Relaxed crystal structures

Cu3Mo2O9 (P-1), relaxed in HSE06:
{"group": "P-1", "cell": {"a": 7.351, "b": 8.065, "c": 8.244, "alpha": 64.29, "beta": 88.86, "gamma": 66.02}, "sites": [["Cu", "2i", 0.069, 0.1495, 0.4795], ["Cu", "2i", 0.1267, 0.7839, 0.9026], ["Cu", "2i", 0.2936, 0.9145, 0.2705], ["Mo", "2i", 0.2037, 0.2807, 0.8074], ["Mo", "2i", 0.436, 0.3266, 0.2917], ["O", "2i", 0.036, 0.0217, 0.3378], ["O", "2i", 0.124, 0.5299, 0.7673], ["O", "2i", 0.0934, 0.2752, 0.6262], ["O", "2i", 0.139, 0.1344, 0.0223], ["O", "2i", 0.2603, 0.5848, 0.1532], ["O", "2i", 0.3058, 0.1748, 0.3591], ["O", "2i", 0.3829, 0.7621, 0.8291], ["O", "2i", 0.4371, 0.7005, 0.515], ["O", "2i", 0.4648, 0.1725, 0.8237]]}

Li13Ni9O22 (P-1), relaxed in r2SCAN:
{"group": "P-1", "cell": {"a": 6.308, "b": 6.322, "c": 9.902, "alpha": 96.14, "beta": 104.59, "gamma": 108.19}, "sites": [["Li", "1a", 0, 0, 0], ["Li", "2i", 0.0834, 0.4489, 0.6335], ["Li", "2i", 0.1776, 0.9143, 0.2711], ["Li", "2i", 0.1804, 0.9068, 0.7719], ["Li", "2i", 0.2737, 0.3616, 0.9073], ["Li", "2i", 0.3576, 0.8179, 0.5483], ["Li", "2i", 0.4633, 0.2659, 0.1818], ["Ni", "1b", 0, 0, 0.5], ["Ni", "2i", 0.092, 0.4575, 0.1377], ["Ni", "2i", 0.2697, 0.3633, 0.408], ["Ni", "2i", 0.3637, 0.8196, 0.0455], ["Ni", "2i", 0.4511, 0.2665, 0.6804], ["O", "2i", 0.0307, 0.7395, 0.5652], ["O", "2i", 0.0638, 0.7229, 0.0694], ["O", "2i", 0.1445, 0.1739, 0.6883], ["O", "2i", 0.1521, 0.2188, 0.2169], ["O", "2i", 0.2181, 0.6419, 0.8574], ["O", "2i", 0.2498, 0.6338, 0.346], ["O", "2i", 0.2934, 0.0909, 0.4714], ["O", "2i", 0.3414, 0.0841, 0.9837], ["O", "2i", 0.3932, 0.56, 0.1121], ["O", "2i", 0.4103, 0.521, 0.6011], ["O", "2i", 0.4919, 0.9733, 0.2383]]}

Ni2FeO4 (Fd-3m), relaxed in r2SCAN+U:
{"group": "Fd-3m", "origin": 2, "cell": {"a": 8.258}, "sites": [["Ni", "16c", 0, 0, 0], ["Fe", "8b", 0.375, 0.375, 0.375], ["O", "32e", 0.2419, 0.2419, 0.2419]]}
